Relaxed crystal structures

NaC4O3N2H4Br (C2/c), relaxed in r2SCAN:
{"group": "C2/c", "cell": {"a": 14.075, "b": 7.354, "c": 13.946, "beta": 102.49}, "sites": [["Na", "4e", 0, 0.111, 0.25], ["Na", "4e", 0, 0.6284, 0.25], ["C", "8f", 0.116, 0.1055, 0.6165], ["C", "8f", 0.1665, 0.0798, 0.4603], ["C", "8f", 0.2156, 0.0494, 0.669], ["C", "8f", 0.223, 0.4602, 0.8927], ["O", "8f", 0.0496, 0.133, 0.6586], ["O", "8f", 0.1518, 0.3689, 0.859], ["O", "8f", 0.1487, 0.107, 0.3719], ["N", "8f", 0.103, 0.1332, 0.5176], ["N", "8f", 0.2497, 0.4939, 0.9923], ["H", "8f", 0.0401, 0.1962, 0.4809], ["H", "8f", 0.2044, 0.4466, 0.0356], ["H", "8f", 0.212, 0.033, 0.2327], ["H", "8f", 0.2455, 0.326, 0.3019], ["Br", "8f", 0.0834, 0.3585, 0.1257]]}

Li3AlN2 (Ia-3), relaxed in r2SCAN:
{"group": "Ia-3", "cell": {"a": 9.425}, "sites": [["Li", "48e", 0.1515, 0.3757, 0.1112], ["Al", "16c", 0.1154, 0.1154, 0.1154], ["N", "8a", 0, 0, 0], ["N", "24d", 0.217, 0, 0.25]]}

Cs7(CN)I6 (R3), relaxed in r2SCAN:
{"group": "R3", "cell": {"a": 17.043, "c": 7.959}, "sites": [["Cs", "3a", 0, 0, 0.5], ["Cs", "9b", 0.7704, 0.8158, 0.1672], ["Cs", "9b", 0.2321, 0.1858, 0.8338], ["I", "9b", 0.4273, 0.1411, 0.0011], ["I", "9b", 0.5734, 0.8592, 0.0013], ["C", "3a", 0, 0, 0.9398], ["N", "3a", 0, 0, 0.0871]]}

Cs7(CN)Br6 (R3), relaxed in r2SCAN:
{"group": "R3", "cell": {"a": 16.022, "c": 7.616}, "sites": [["Cs", "3a", 0, 0, 0.5], ["Cs", "9b", 0.7662, 0.8125, 0.1699], ["Cs", "9b", 0.2359, 0.1888, 0.8311], ["Br", "9b", 0.4273, 0.1414, 0.0025], ["Br", "9b", 0.5734, 0.8589, 0], ["C", "3a", 0, 0, 0.9341], ["N", "3a", 0, 0, 0.0878]]}

Cs7(CN)Br6 (P1), relaxed in r2SCAN:
{"group": "P1", "cell": {"a": 9.602, "b": 9.713, "c": 9.678, "alpha": 114.3, "beta": 113.71, "gamma": 112.86}, "sites": [["Cs", "1a", 0.5, 0.5, 0.5], ["Cs", "1a", 0.9336, 0.2162, 0.36], ["Cs", "1a", 0.3567, 0.9306, 0.2176], ["Cs", "1a", 0.224, 0.3692, 0.9348], ["Cs", "1a", 0.078, 0.7979, 0.6551], ["Cs", "1a", 0.6583, 0.0796, 0.7968], ["Cs", "1a", 0.7861, 0.64, 0.0758], ["Br", "1a", 0.4353, 0.7222, 0.8617], ["Br", "1a", 0.8611, 0.4323, 0.7164], ["Br", "1a", 0.7196, 0.8633, 0.4359], ["Br", "1a", 0.5772, 0.2889, 0.1505], ["Br", "1a", 0.1508, 0.5804, 0.2968], ["Br", "1a", 0.2905, 0.1463, 0.5743], ["C", "1a", 0.974, 0.9528, 1.0086], ["N", "1a", 0.0486, 0.0781, 0.0052]]}

Cs7(CN)Cl6 (P1), relaxed in r2SCAN:
{"group": "P1", "cell": {"a": 9.234, "b": 9.375, "c": 9.367, "alpha": 114.76, "beta": 113.71, "gamma": 112.57}, "sites": [["Cs", "1a", 0.5, 0.5, 0.5], ["Cs", "1a", 0.9295, 0.2157, 0.3612], ["Cs", "1a", 0.3589, 0.929, 0.2196], ["Cs", "1a", 0.2244, 0.3725, 0.9301], ["Cs", "1a", 0.0789, 0.7952, 0.6509], ["Cs", "1a", 0.6519, 0.0778, 0.7915], ["Cs", "1a", 0.7828, 0.6335, 0.0781], ["Cl", "1a", 0.4344, 0.7218, 0.8598], ["Cl", "1a", 0.8602, 0.433, 0.717], ["Cl", "1a", 0.718, 0.8623, 0.4339], ["Cl", "1a", 0.5746, 0.2861, 0.1497], ["Cl", "1a", 0.1487, 0.5761, 0.2931], ["Cl", "1a", 0.2891, 0.1448, 0.5733], ["C", "1a", 0.9752, 0.9533, 0.0142], ["N", "1a", 0.0388, 0.0672, -0.0101]]}

Cs7(CN)Br6 (R3), relaxed in r2SCANh:
{"group": "R3", "cell": {"a": 16.005, "c": 7.605}, "sites": [["Cs", "3a", 0, 0, 0.5], ["Cs", "9b", 0.7661, 0.8124, 0.1704], ["Cs", "9b", 0.2359, 0.1888, 0.8315], ["Br", "9b", 0.4273, 0.1415, 0.0029], ["Br", "9b", 0.5734, 0.8589, 0.0005], ["C", "3a", 0, 0, 0.9343], ["N", "3a", 0, 0, 0.0876]]}

Cs7(CN)Br6 (Cm), relaxed in r2SCAN:
{"group": "Cm", "cell": {"a": 6.136, "b": 6.072, "c": 30.178, "beta": 89.14}, "sites": [["Cs", "2a", 0.528, 0, 0.0689], ["Cs", "2a", 0.517, 0, 0.2123], ["Cs", "2a", 0.5065, 0, 0.3558], ["Cs", "2a", 0.4958, 0, 0.4992], ["Cs", "2a", 0.4852, 0, 0.6426], ["Cs", "2a", 0.4747, 0, 0.7861], ["Cs", "2a", 0.4625, 0, 0.9294], ["Br", "2a", 0.0224, 0, 0.1406], ["Br", "2a", 0.0118, 0, 0.2841], ["Br", "2a", 0.0011, 0, 0.4275], ["Br", "2a", 0.9905, 0, 0.571], ["Br", "2a", 0.98, 0, 0.7144], ["Br", "2a", 0.9693, 0, 0.8579], ["C", "2a", 0.929, 0, 0.9904], ["N", "2a", 0.0917, 0, 0.0102]]}
